Relaxed point defects in AgCdGaTe3 (Cm)

Each is one defect in a periodic cell, named by the atoms that it adds and removes. Nearby atoms may have rearranged, and its site needn't be the most stable one. Unless it was free, the lattice is the bulk crystal's, which may come from another functional.

Ag in place of one Te atom (Ag9Cd8Ga8Te23, charge -1), relaxed in r2SCAN+rVV10:
48
Lattice="2.7616 8.8544 -5.807 2.7616 -8.8544 -5.807 -12.0628 0 -5.7218" pbc="T T T"
Ag -6.515 0.003 -17.281
Te -7.059 -2.203 -15.716
Te -7.052 2.205 -15.706
Cd -2.586 -0.005 -15.404
Te -3.449 -2.207 -13.896
Te -3.439 2.204 -13.899
Ga -6.087 -2.159 -13.211
Ga -6.072 2.16 -13.204
Te -6.551 -4.637 -12.216
Ag -6.819 0.002 -12.219
Te -6.54 4.636 -12.213
Ag -1.82 -2.221 -11.684
Ag -1.811 2.236 -11.687
Ag -9.232 -4.568 -11.604
Ag -9.221 4.57 -11.608
Te -2.534 -4.424 -10.172
Te -2.506 0.009 -10.209
Te -2.536 4.433 -10.172
Te -9.847 -2.3 -10.131
Te -9.843 2.31 -10.124
Cd -5.3 -0.003 -9.879
Cd 2.255 -2.232 -9.824
Cd 2.26 2.224 -9.82
Cd -5.31 -4.543 -9.681
Cd -5.31 4.541 -9.672
Te -6.021 -2.197 -8.258
Te 1.353 -0.005 -8.311
Te -6.017 2.191 -8.254
Te 1.382 -4.423 -8.237
Te 1.383 4.418 -8.238
Ga -1.22 -4.446 -7.954
Ga -1.219 4.446 -7.954
Ga -1.251 0 -7.949
Ga -8.609 -2.136 -7.848
Ga -8.605 2.135 -7.843
Te -1.887 -6.645 -6.505
Te -1.904 -2.221 -6.508
Te -1.899 2.221 -6.507
Te -1.892 6.644 -6.505
Te -9.329 -0.002 -6.425
Ag -4.601 -2.198 -5.855
Ag -4.596 2.204 -5.851
Ag 2.401 0.007 -5.777
Te -5.329 0.001 -4.34
Cd -0.572 -2.21 -3.979
Cd -0.567 2.207 -3.978
Te -1.354 0 -2.384
Ga -3.975 -0.001 -2.138

Ag in place of one Te atom (Ag9Cd8Ga8Te23, charge -3), relaxed in r2SCAN+rVV10:
48
Lattice="2.7616 8.8544 -5.807 2.7616 -8.8544 -5.807 -12.0628 0 -5.7218" pbc="T T T"
Cd -2.594 0.001 -15.402
Te -3.578 -2.233 -13.967
Te -3.594 2.231 -13.984
Ga -6.392 -2.006 -13.361
Ga -6.461 2.013 -13.368
Ag -7.681 -0.022 -12.264
Ag -4.911 0.065 -12.338
Te -6.692 -4.503 -12.238
Te -6.681 4.507 -12.231
Ag -2.028 2.172 -11.663
Ag -2.012 -2.166 -11.641
Ag 5.467 0.004 -11.611
Te -2.955 0.004 -10.163
Te -9.929 -6.544 -10.11
Te -2.586 -4.434 -10.091
Te -9.827 -1.941 -10.138
Te -9.822 1.961 -10.143
Te -2.587 4.43 -10.088
Te -9.924 6.564 -10.094
Cd -5.821 -0.033 -9.807
Cd -5.387 -4.453 -9.721
Cd 2.166 -2.084 -9.7
Cd 2.165 2.079 -9.706
Cd -5.387 4.45 -9.703
Ga -0.921 0.002 -8.296
Te 1.315 -4.423 -8.237
Te 1.32 4.412 -8.227
Te -6.139 -2.249 -8.097
Te -6.138 2.218 -8.117
Ga -1.291 -4.457 -7.829
Ga -8.757 -2.199 -7.801
Te 1.875 -0.001 -7.823
Ga -8.752 2.204 -7.803
Ga -1.289 4.447 -7.827
Te -1.879 -2.215 -6.51
Te -1.885 2.21 -6.507
Te -2.031 -6.694 -6.407
Te -9.39 0.004 -6.369
Te -2.02 6.689 -6.406
Ag 2.69 -4.258 -5.806
Ag -4.542 -2.23 -5.774
Ag -4.558 2.225 -5.793
Ag 2.705 4.288 -5.793
Te -5.337 -0.001 -4.307
Cd -0.549 -2.246 -4.005
Cd -0.54 2.237 -4.012
Te -1.441 -0.001 -2.432
Ga -4.042 -0.001 -2.061

Ag in place of one Te atom (Ag9Cd8Ga8Te23, charge +2, atomic moments summing to 0.6 μB), relaxed in r2SCAN+rVV10:
48
Lattice="2.7616 8.8544 -5.807 2.7616 -8.8544 -5.807 -12.0628 0 -5.7218" pbc="T T T"
Ag -5.254 -0.008 -14.895
Te -3.439 -2.152 -13.881
Te -3.433 2.15 -13.895
Te -6.635 -4.573 -12.166
Te -6.629 4.575 -12.162
Ag -1.924 2.23 -11.553
Ag -1.914 -2.204 -11.541
Ag -9.253 -4.715 -11.188
Ag -9.247 4.712 -11.196
Te -2.397 -4.439 -10.067
Te -2.571 0.012 -10.072
Te -2.403 4.457 -10.067
Te -9.934 -2.302 -10.041
Te 4.628 -1.876 -9.977
Te 4.634 1.871 -9.954
Te -9.931 2.302 -10.043
Cd -5.12 -4.585 -9.703
Cd 1.845 -2.339 -9.651
Cd 1.85 2.327 -9.658
Cd -5.126 4.581 -9.693
Cd -5.086 -0.002 -8.987
Ga -8.508 -5.474 -8.605
Ga -8.521 5.49 -8.603
Te 1.268 -0.004 -8.203
Te -6.103 -2.39 -8.136
Te -6.101 2.385 -8.13
Te 1.395 -4.491 -7.941
Te 1.397 4.478 -7.945
Ga -1.221 -4.438 -7.776
Ga -8.689 -2.159 -7.78
Ga -1.294 -0.001 -7.81
Ga -8.689 2.162 -7.782
Ga -1.219 4.436 -7.778
Te -2.021 -6.642 -6.434
Te -1.952 -2.231 -6.413
Te -9.268 0.002 -6.389
Te -1.947 2.229 -6.412
Te -2.015 6.641 -6.432
Ag -11.944 0.011 -5.94
Ag -4.63 -2.2 -5.81
Ag -4.624 2.216 -5.803
Ag 2.157 -0.001 -5.66
Te -5.188 0.006 -4.279
Cd -0.661 -2.291 -3.896
Cd -7.886 -0.007 -3.889
Cd -0.658 2.282 -3.896
Te -1.431 -0.005 -2.439
Ga -3.998 0 -1.976

Ag in place of one Te atom (Ag9Cd8Ga8Te23, charge -2, atomic moments summing to 0.6 μB), relaxed in r2SCAN+rVV10:
48
Lattice="2.7616 8.8544 -5.807 2.7616 -8.8544 -5.807 -12.0628 0 -5.7218" pbc="T T T"
Te -7.174 -2.254 -15.821
Cd -2.612 -0.011 -15.415
Te -3.577 -2.229 -13.941
Te -3.625 2.187 -13.947
Ga -6.379 -2.04 -13.276
Ga -6.51 2.028 -13.305
Ag -4.942 0.045 -12.349
Te -6.697 -4.562 -12.23
Ag -7.735 -0.026 -12.198
Te -6.706 4.562 -12.244
Ag -1.987 -2.167 -11.663
Ag -2.013 2.166 -11.685
Ag 5.465 0.003 -11.579
Te -9.804 -1.928 -10.207
Te -9.814 1.964 -10.192
Te -9.949 -6.565 -10.062
Te -2.591 -4.429 -10.127
Te -2.7 0.001 -10.081
Te -2.579 4.425 -10.13
Cd 2.137 -2.12 -9.755
Cd 2.13 2.137 -9.765
Cd -5.384 -4.525 -9.721
Cd -5.586 -0.04 -9.706
Cd -5.376 4.498 -9.741
Te 1.339 -4.424 -8.238
Te -6.124 2.247 -8.168
Te 1.352 4.436 -8.224
Te -6.132 -2.288 -8.136
Ga -1.06 0.004 -7.971
Te 1.658 0.01 -7.954
Ga -1.265 -4.46 -7.893
Ga -8.756 -2.177 -7.857
Ga -8.744 2.18 -7.851
Ga -1.254 4.457 -7.895
Te -2.028 -6.667 -6.462
Te -1.899 -2.23 -6.484
Te -1.898 2.234 -6.48
Te -2.008 6.667 -6.46
Te -9.392 0 -6.398
Ag 2.685 -4.298 -5.782
Ag -4.589 -2.213 -5.808
Ag -4.596 2.221 -5.831
Ag 2.689 4.342 -5.749
Te -5.354 0.004 -4.329
Cd -0.512 -2.215 -3.989
Cd -0.515 2.217 -3.98
Te -1.431 -0.001 -2.408
Ga -4.041 0.001 -2.094

Ag in place of one Te atom (Ag9Cd8Ga8Te23, charge -4, atomic moments summing to 0.6 μB), relaxed in r2SCAN+rVV10:
48
Lattice="2.7616 8.8544 -5.807 2.7616 -8.8544 -5.807 -12.0628 0 -5.7218" pbc="T T T"
Cd -2.581 -0.004 -15.426
Te -3.477 2.276 -14.045
Ga -6.246 -1.929 -13.472
Ga -6.292 1.94 -13.481
Te -6.664 -4.394 -12.265
Ag -7.643 -0.006 -12.287
Ag -4.905 0.031 -12.29
Te -6.66 4.402 -12.261
Ag -2.023 2.058 -11.658
Ag -2.022 -2.068 -11.646
Te -9.915 -6.53 -10.174
Te -9.909 6.54 -10.158
Te -2.549 -4.377 -10.092
Te -9.904 -1.955 -10.074
Te -3.122 -0.001 -10.138
Te -9.906 1.967 -10.073
Te -2.538 4.364 -10.091
Cd -6.208 -0.019 -9.872
Cd -5.356 -4.376 -9.75
Cd 2.205 -2.058 -9.679
Cd 2.201 2.065 -9.677
Cd -5.341 4.363 -9.748
Ga -0.924 0.002 -8.39
Te 1.296 -4.373 -8.2
Te 1.305 4.381 -8.193
Te -6.217 6.564 -8.237
Te -6.158 -2.236 -8.054
Te -6.159 2.219 -8.069
Ga -1.31 -4.425 -7.803
Ga -8.776 -2.242 -7.762
Te 1.934 0.001 -7.776
Ga -8.774 2.249 -7.762
Ga -1.303 4.424 -7.8
Te -1.902 -2.208 -6.484
Te -1.902 2.208 -6.484
Te -2.018 -6.694 -6.386
Te -9.394 0.004 -6.364
Te -2.015 6.695 -6.385
Ag 2.739 -4.205 -5.796
Ag -4.572 2.254 -5.761
Ag 2.745 4.221 -5.785
Ag -4.567 -2.257 -5.743
Te -5.319 0.001 -4.303
Cd -0.594 -2.29 -3.969
Cd -0.596 2.294 -3.966
Te -1.469 0 -2.45
Ga -4.055 0.001 -2.041
Ag -0.071 -0.001 -0.033

Ag in place of one Ga atom (Ag9Cd8Ga7Te24, charge -2), relaxed in r2SCAN+rVV10:
48
Lattice="2.7616 8.8544 -5.807 2.7616 -8.8544 -5.807 -12.0628 0 -5.7218" pbc="T T T"
Te -3.336 -2.159 -13.939
Te -3.337 2.155 -13.942
Ga -5.926 -2.214 -13.655
Ga -5.927 2.21 -13.655
Te -6.577 -4.47 -12.255
Te -6.58 4.466 -12.255
Te -6.617 -0.002 -12.22
Ag -9.246 -4.514 -11.566
Ag -1.898 -2.282 -11.555
Ag -1.905 2.282 -11.557
Ag -9.251 4.512 -11.566
Te -2.555 -4.485 -10.077
Te -9.928 -2.257 -10.145
Te 4.815 -2.181 -10.138
Te -2.526 -0.002 -10.13
Te 4.816 2.18 -10.139
Te -9.93 2.256 -10.144
Te -2.558 4.483 -10.074
Cd -5.31 -4.507 -9.702
Cd 2.021 -2.309 -9.733
Cd -5.28 -0.004 -9.711
Cd 2.021 2.298 -9.738
Cd -5.314 4.504 -9.702
Te 1.301 -4.498 -8.157
Te -6.077 -2.248 -8.212
Te 1.312 -0.004 -8.234
Te -6.081 2.243 -8.217
Te 1.301 4.487 -8.16
Ga -8.668 -2.194 -7.9
Ga -1.277 -0.004 -7.862
Ga -8.671 2.187 -7.898
Ga -1.305 -4.446 -7.8
Ga -1.305 4.44 -7.8
Te -1.946 -2.193 -6.455
Te -9.364 -0.005 -6.472
Te -1.949 2.187 -6.456
Te -2.009 -6.537 -6.397
Te -2.003 6.531 -6.397
Ag 2.747 0 -5.867
Ag -4.644 -2.193 -5.844
Ag -12.032 -0.001 -5.772
Ag -4.651 2.19 -5.85
Te -5.295 -0.001 -4.389
Cd -7.971 -0.004 -3.983
Cd -0.628 -2.141 -3.912
Cd -0.632 2.131 -3.915
Te -1.39 -0.005 -2.376
Ag -4.098 -0.002 -1.955

Ag in place of one Ga atom (Ag9Cd8Ga7Te24, charge -1, atomic moments summing to 0.7 μB), relaxed in r2SCAN+rVV10:
48
Lattice="2.7616 8.8544 -5.807 2.7616 -8.8544 -5.807 -12.0628 0 -5.7218" pbc="T T T"
Te -7.234 2.186 -15.869
Te -3.335 -2.181 -13.941
Te -3.329 2.158 -13.949
Ga -5.934 -2.21 -13.663
Ga -5.926 2.202 -13.658
Ag 1.417 0.013 -13.539
Te -6.581 -4.458 -12.259
Te -6.579 4.449 -12.254
Te -6.618 -0.003 -12.23
Ag -9.242 -4.502 -11.561
Ag -1.908 -2.294 -11.551
Ag -1.909 2.282 -11.559
Ag -9.242 4.502 -11.559
Te 4.821 -2.184 -10.152
Te -2.554 -4.529 -10.077
Te -9.936 -2.253 -10.144
Te -2.534 -0.003 -10.134
Te -9.934 2.252 -10.146
Te -2.549 4.523 -10.089
Cd -5.323 -4.499 -9.711
Cd 2.037 -2.3 -9.724
Cd -5.292 -0.01 -9.726
Cd 2.047 2.293 -9.712
Cd -5.317 4.479 -9.706
Te 1.313 -4.493 -8.154
Te -6.093 -2.243 -8.215
Te 1.324 -0.005 -8.225
Te -6.093 2.22 -8.208
Te 1.313 4.489 -8.152
Ga -8.689 -2.203 -7.895
Ga -1.263 0.001 -7.875
Ga -8.692 2.193 -7.896
Ga -1.285 -4.449 -7.795
Ga -1.286 4.456 -7.804
Te -1.944 -2.187 -6.466
Te -9.377 -0.005 -6.475
Te -1.936 2.194 -6.468
Te -2.002 -6.524 -6.37
Te -2.009 6.535 -6.386
Ag -4.649 -2.172 -5.865
Ag 2.755 -0.001 -5.859
Ag -4.637 2.186 -5.865
Te -5.295 0.005 -4.362
Cd -8.006 -0.02 -3.977
Cd -0.631 -2.148 -3.914
Cd -0.629 2.139 -3.913
Te -1.397 -0.003 -2.386
Ag 0.023 0.002 -0.051

Cd in place of one Te atom (Ag8Cd9Ga8Te23, charge +2), relaxed in r2SCAN+rVV10:
48
Lattice="2.7616 8.8544 -5.807 2.7616 -8.8544 -5.807 -12.0628 0 -5.7218" pbc="T T T"
Ag -6.371 0.004 -17.149
Cd -3.518 -0.009 -15.497
Te -3.379 -2.245 -13.885
Te -3.382 2.235 -13.892
Ga -5.991 -2.254 -13.586
Ga -5.992 2.247 -13.586
Te -6.669 -4.455 -12.2
Te -6.657 -0.002 -12.231
Te -6.666 4.452 -12.201
Ag -1.881 -2.267 -11.539
Ag -1.888 2.253 -11.55
Te -2.597 -4.5 -10.076
Te -9.963 -2.224 -10.114
Te -2.555 -0.004 -10.134
Te -9.962 2.227 -10.111
Te -2.593 4.491 -10.088
Te -9.968 6.614 -10.051
Te -9.97 -6.611 -10.05
Cd 2.089 -2.184 -9.779
Cd -5.316 -0.003 -9.761
Cd 2.089 2.167 -9.778
Cd -5.374 -4.455 -9.699
Cd -5.368 4.452 -9.702
Te 1.308 -4.4 -8.222
Te -6.109 -2.191 -8.174
Te 1.318 -0.007 -8.195
Te -6.107 2.188 -8.176
Te 1.314 4.388 -8.224
Ga -1.261 -4.462 -7.862
Ga -8.703 -2.294 -7.883
Ga -1.262 0 -7.915
Ga -8.699 2.291 -7.881
Ga -1.254 4.457 -7.877
Te -9.337 -0.002 -6.595
Te -1.994 -6.68 -6.508
Te -1.993 6.665 -6.511
Te -1.86 -2.182 -6.413
Te -1.86 2.184 -6.419
Ag -4.511 -2.483 -6.015
Ag -4.513 2.486 -6.016
Ag 2.716 -4.436 -5.864
Ag 2.72 4.438 -5.863
Ag 2.75 0.004 -5.839
Cd -4.425 0.004 -4.655
Cd -0.62 -2.191 -3.822
Cd -0.62 2.184 -3.828
Te -1.319 -0.002 -2.201
Ga -3.912 -0.007 -2.038

Cd in place of one Te atom (Ag8Cd9Ga8Te23, charge -4), relaxed in r2SCAN+rVV10:
48
Lattice="2.7616 8.8544 -5.807 2.7616 -8.8544 -5.807 -12.0628 0 -5.7218" pbc="T T T"
Ga -5.924 1.987 -13.751
Ga -5.909 -1.987 -13.74
Cd -7.018 0 -12.578
Te -6.53 -4.246 -12.245
Te -6.52 4.247 -12.244
Ag -1.987 -1.976 -11.582
Ag -1.983 1.968 -11.592
Ag -8.938 0.009 -10.711
Te -9.818 -6.457 -10.317
Te -9.813 6.458 -10.306
Te -3.308 0.002 -10.19
Te -2.518 -4.344 -10.094
Te -2.506 4.335 -10.089
Cd -6.205 -0.004 -9.983
Te -10.055 -2.323 -9.873
Te -10.062 2.333 -9.868
Cd -5.308 -4.281 -9.697
Cd 2.337 -2.043 -9.69
Cd 2.334 2.051 -9.684
Cd -5.295 4.279 -9.695
Ga -0.962 -0.001 -8.701
Te -6.031 -6.575 -8.258
Te 1.243 -4.315 -8.267
Te 1.258 4.33 -8.263
Te -6.02 6.573 -8.257
Te -6.132 -2.174 -8.017
Te -6.133 2.173 -8.021
Ga -1.345 -4.393 -7.782
Te 2.097 0.001 -7.782
Ga -1.331 4.399 -7.777
Ga -8.711 -2.327 -7.638
Ga -8.711 2.329 -7.637
Te -1.914 -2.144 -6.547
Te -1.904 2.149 -6.545
Te -1.984 -6.691 -6.354
Te -9.375 0 -6.384
Te -1.986 6.696 -6.354
Ag 2.854 -4.182 -6.032
Ag 2.866 4.188 -6.026
Ag -4.548 -2.284 -5.72
Ag -4.539 2.285 -5.734
Te -5.242 0.005 -4.307
Cd -0.793 -2.273 -3.983
Cd -0.8 2.282 -3.974
Cd -8.025 0.001 -3.889
Te -1.479 0.002 -2.421
Ga -4.065 0.002 -2.011
Ag -0.03 -0.003 -0.026

Cd in place of one Te atom (Ag8Cd9Ga8Te23, charge +1, atomic moments summing to 0.5 μB), loosely relaxed in r2SCAN+rVV10:
48
Lattice="2.7616 8.8544 -5.807 2.7616 -8.8544 -5.807 -12.0628 0 -5.7218" pbc="T T T"
Ag -6.447 -0.007 -17.196
Cd -2.867 -0.006 -15.584
Te -3.302 -2.199 -13.898
Te -3.294 2.191 -13.899
Ga -5.911 -2.222 -13.637
Ga -5.905 2.214 -13.64
Te -6.606 -4.437 -12.224
Te -6.616 -0.001 -12.25
Te -6.594 4.426 -12.221
Ag -1.828 -2.309 -11.515
Ag -9.27 -0.003 -11.539
Ag -1.833 2.312 -11.509
Te -9.937 -6.602 -10.07
Te -2.575 -4.53 -10.068
Te -2.493 -0.001 -10.147
Te -2.572 4.532 -10.063
Te -9.942 6.591 -10.07
Cd -5.254 -0.005 -9.783
Cd -5.35 -4.475 -9.693
Cd 2.118 -2.19 -9.742
Cd 2.126 2.185 -9.736
Cd -5.347 4.466 -9.683
Te 1.301 -4.411 -8.213
Te -6.117 -2.189 -8.215
Te 1.338 -0.004 -8.168
Te -6.115 2.175 -8.21
Te 1.311 4.408 -8.207
Ga -8.71 -2.262 -7.886
Ga -1.256 0.001 -7.887
Ga -8.709 2.251 -7.883
Ga -1.277 -4.456 -7.815
Ga -1.266 4.457 -7.816
Te -9.406 -0.006 -6.56
Te -1.948 -6.664 -6.454
Te -1.945 6.665 -6.46
Te -1.926 -2.174 -6.418
Te -1.92 2.178 -6.419
Ag -4.613 -2.337 -5.964
Ag -4.606 2.335 -5.962
Ag 2.767 -4.425 -5.891
Ag 2.781 4.417 -5.885
Cd -5.482 -0.002 -4.504
Te 2.08 -2.234 -4.391
Te 2.084 2.228 -4.389
Cd -0.658 -2.164 -3.847
Cd -0.654 2.162 -3.846
Te -1.391 -0.001 -2.254
Ga -4.019 0.004 -2.219

Cd in place of one Te atom (Ag8Cd9Ga8Te23, charge -3, atomic moments summing to 0.6 μB), relaxed in r2SCAN+rVV10:
48
Lattice="2.7616 8.8544 -5.807 2.7616 -8.8544 -5.807 -12.0628 0 -5.7218" pbc="T T T"
Te -3.336 2.263 -13.989
Ga -5.97 -2.13 -13.587
Ga -5.982 2.13 -13.591
Cd -7.124 -0.004 -12.71
Te -6.543 -4.396 -12.194
Te -6.526 4.394 -12.192
Ag -1.967 -2.046 -11.566
Ag 5.487 0.002 -11.617
Ag -1.965 2.039 -11.563
Ag -9.004 0.007 -10.729
Te -9.821 -6.494 -10.208
Te -3.198 -0.002 -10.195
Te -9.82 6.502 -10.204
Te -2.525 -4.395 -10.099
Cd -6.029 0.01 -10.147
Te -2.51 4.396 -10.101
Te -10.006 -2.353 -9.926
Te -10.003 2.368 -9.928
Cd 2.296 -2.075 -9.693
Cd 2.296 2.071 -9.693
Cd -5.298 -4.345 -9.648
Cd -5.278 4.339 -9.647
Ga -0.939 0.004 -8.599
Te 1.264 -4.364 -8.278
Te 1.273 4.362 -8.276
Te -6.089 6.585 -8.189
Te -6.102 -2.12 -8.122
Te -6.101 2.127 -8.112
Ga -1.328 -4.418 -7.795
Te 2.022 -0.001 -7.807
Ga -1.318 4.424 -7.794
Ga -8.665 -2.259 -7.695
Ga -8.667 2.262 -7.694
Te -1.904 -2.155 -6.566
Te -1.905 2.161 -6.568
Te -1.981 -6.692 -6.365
Te -9.378 0.001 -6.388
Te -1.98 6.694 -6.364
Ag 2.829 -4.295 -6.03
Ag 2.845 4.31 -6.032
Ag -4.555 -2.24 -5.781
Ag -4.552 2.243 -5.771
Te -5.292 0 -4.304
Cd -0.769 -2.244 -4.008
Cd -0.766 2.245 -4.01
Cd -8.075 0.001 -3.844
Te -1.461 0.002 -2.409
Ga -4.062 0.001 -2.03

Cd in place of one Ga atom (Ag8Cd9Ga7Te24, charge -1), relaxed in r2SCAN+rVV10:
48
Lattice="2.7616 8.8544 -5.807 2.7616 -8.8544 -5.807 -12.0628 0 -5.7218" pbc="T T T"
Te -7.221 -2.198 -15.862
Te -7.223 2.201 -15.863
Te -3.337 -2.188 -13.937
Te -3.339 2.178 -13.942
Ga -5.925 -2.216 -13.642
Ga -5.926 2.211 -13.643
Te -6.587 -4.459 -12.25
Te -6.616 -0.002 -12.224
Te -6.589 4.452 -12.248
Ag -9.251 -4.48 -11.563
Ag -1.908 -2.254 -11.562
Ag -1.915 2.258 -11.569
Ag -9.255 4.482 -11.562
Te -2.562 -4.463 -10.085
Te -9.935 -2.245 -10.125
Te -2.54 0.002 -10.125
Te -9.933 2.244 -10.124
Te -2.565 4.464 -10.086
Cd -5.321 -4.483 -9.707
Cd 2.068 -2.277 -9.72
Cd -5.3 -0.006 -9.707
Cd 2.066 2.266 -9.716
Cd -5.324 4.473 -9.705
Te 1.306 -4.473 -8.161
Te -6.088 -2.243 -8.199
Te 1.319 -0.006 -8.214
Te -6.084 2.23 -8.197
Te 1.305 4.466 -8.161
Ga -8.677 -2.204 -7.879
Ga -1.272 -0.002 -7.875
Ga -8.672 2.195 -7.879
Ga -1.295 -4.414 -7.832
Ga -1.296 4.406 -7.834
Te -1.951 -2.189 -6.459
Te -9.364 -0.003 -6.462
Te -1.95 2.183 -6.457
Te -2.006 -6.501 -6.38
Te -2.003 6.496 -6.384
Ag 2.76 -0.001 -5.852
Ag -4.635 -2.232 -5.844
Ag -4.634 2.231 -5.84
Ag -12.018 0.002 -5.722
Te -5.384 -0.002 -4.465
Cd -0.633 -2.196 -3.935
Cd -8.067 -0.008 -3.937
Cd -0.63 2.187 -3.933
Te -1.307 -0.004 -2.388
Cd -4.07 0.001 -2.058

Ga in place of one Te atom (Ag8Cd8Ga9Te23, charge +3), relaxed in r2SCAN+rVV10:
48
Lattice="2.7616 8.8544 -5.807 2.7616 -8.8544 -5.807 -12.0628 0 -5.7218" pbc="T T T"
Cd -3.722 -0.008 -15.369
Te -3.368 -2.272 -13.851
Te -3.361 2.261 -13.857
Ga -5.983 -2.276 -13.6
Ga -5.977 2.267 -13.598
Ga 1.932 0.005 -13
Te -6.64 -0.003 -12.272
Te -6.723 -4.451 -12.215
Te -6.714 4.444 -12.216
Ag -9.271 0.001 -11.585
Ag -1.91 -2.258 -11.481
Ag -1.912 2.268 -11.483
Te -9.921 -6.68 -10.076
Te -2.52 -4.57 -10.119
Te -2.55 0.004 -10.105
Te -2.525 4.576 -10.115
Te -9.928 6.679 -10.077
Cd -5.274 -4.58 -9.808
Cd -5.308 -0.01 -9.822
Cd -5.279 4.564 -9.797
Cd 2.127 -2.193 -9.72
Cd 2.136 2.202 -9.712
Te -6.144 -2.275 -8.34
Te -6.152 2.256 -8.337
Te 1.34 -4.397 -8.168
Te 1.324 0.003 -8.183
Te 1.346 4.409 -8.165
Ga -1.23 -4.427 -7.877
Ga -8.742 -2.355 -7.936
Ga -1.253 0.002 -7.892
Ga -8.749 2.345 -7.928
Ga -1.225 4.429 -7.879
Te -1.939 -2.193 -6.466
Te -8.972 -0.007 -6.528
Te -1.938 2.198 -6.469
Te -1.998 -6.627 -6.436
Te -1.999 6.632 -6.447
Ag -4.618 -2.338 -6.085
Ag -4.618 2.34 -6.089
Ga -5.877 -0.003 -5.978
Ag 2.68 -4.428 -5.771
Ag 2.691 4.43 -5.769
Ag -11.638 -0.002 -5.607
Te 2.028 -2.178 -4.401
Te 2.031 2.18 -4.4
Cd -0.711 -2.249 -3.904
Cd -0.707 2.27 -3.913
Te -1.201 0.013 -2.257

Ga in place of one Te atom (Ag8Cd8Ga9Te23, charge -3), relaxed in r2SCAN+rVV10:
48
Lattice="2.7616 8.8544 -5.807 2.7616 -8.8544 -5.807 -12.0628 0 -5.7218" pbc="T T T"
Ga -5.965 -1.996 -13.675
Ga -5.973 2 -13.68
Ga -6.76 0.002 -12.513
Te -6.566 -4.299 -12.237
Te -6.555 4.302 -12.237
Ag -9.231 4.251 -11.666
Ag -1.982 -2.034 -11.577
Ag -1.979 2.038 -11.586
Ag -8.783 0.007 -11.061
Te -9.865 -6.504 -10.224
Te -3.191 0.008 -10.173
Te -9.86 6.508 -10.22
Te -2.532 -4.379 -10.099
Te -2.521 4.38 -10.095
Te -10.007 -2.216 -9.952
Cd -6.066 -0.002 -10.006
Te -10.009 2.223 -9.947
Cd -5.321 -4.328 -9.689
Cd 2.261 -2.088 -9.681
Cd 2.257 2.086 -9.675
Cd -5.309 4.329 -9.688
Ga -0.978 -0.001 -8.525
Te -6.093 -6.59 -8.221
Te 1.274 -4.372 -8.239
Te 1.284 4.375 -8.233
Te -6.087 6.589 -8.219
Te -6.128 -2.158 -8.068
Te -6.129 2.16 -8.071
Ga -1.324 -4.414 -7.802
Te 1.889 -0.005 -7.822
Ga -1.314 4.416 -7.798
Ga -8.707 -2.295 -7.711
Ga -8.707 2.299 -7.708
Te -1.902 2.159 -6.55
Te -1.903 -2.158 -6.549
Te -1.992 -6.682 -6.365
Te -9.381 0.001 -6.379
Te -1.994 6.684 -6.365
Ag 2.819 -4.247 -5.95
Ag -4.55 -2.252 -5.755
Ag -4.549 2.257 -5.762
Te -5.269 0.004 -4.301
Cd -0.747 -2.251 -3.989
Cd -0.75 2.252 -3.987
Cd -8.048 0 -3.861
Te -1.479 0 -2.413
Ga -4.068 0.001 -2.014
Ag -0.038 0.001 -0.021

Ga in place of one Te atom (Ag8Cd8Ga9Te23, charge +2, atomic moments summing to 0.6 μB), relaxed in r2SCAN+rVV10:
48
Lattice="2.7616 8.8544 -5.807 2.7616 -8.8544 -5.807 -12.0628 0 -5.7218" pbc="T T T"
Te -7.169 -2.178 -15.862
Te -7.161 2.182 -15.861
Cd -3.863 -0.006 -15.364
Te -3.372 -2.251 -13.832
Te -3.364 2.243 -13.838
Ga -5.987 -2.281 -13.574
Ga -5.978 2.277 -13.574
Te -6.697 -4.472 -12.195
Te -6.65 0 -12.239
Te -6.688 4.468 -12.194
Ag -1.826 -2.284 -11.495
Ag -1.829 2.286 -11.497
Te -2.527 -4.555 -10.097
Te -2.501 0.001 -10.122
Te -2.531 4.554 -10.096
Cd -5.273 -4.571 -9.76
Cd 2.099 -2.179 -9.781
Cd -5.256 -0.001 -9.809
Cd 2.11 2.182 -9.774
Cd -5.278 4.561 -9.748
Te -6.088 -2.254 -8.288
Te -6.092 2.245 -8.276
Te 1.314 -4.394 -8.215
Te 1.331 0.001 -8.189
Te 1.32 4.397 -8.211
Ga -8.694 -2.344 -7.937
Ga -1.25 0.002 -7.874
Ga -8.698 2.338 -7.93
Ga -1.261 -4.454 -7.824
Ga -1.256 4.461 -7.828
Te -1.96 -6.65 -6.482
Te -8.967 -0.006 -6.521
Te -1.961 6.659 -6.493
Te -1.916 -2.18 -6.428
Te -1.914 2.187 -6.432
Ag -4.602 -2.299 -5.993
Ag -4.601 2.283 -5.982
Ag 2.679 -4.459 -5.836
Ga -5.917 -0.009 -5.763
Ag 2.762 0.005 -5.837
Ag 2.69 4.464 -5.831
Ag -11.666 0 -5.609
Te 2.067 -2.218 -4.403
Te 2.069 2.224 -4.399
Cd -0.674 -2.174 -3.843
Cd -0.672 2.182 -3.849
Ga -3.932 0.009 -2.2
Te -1.267 0.007 -2.191
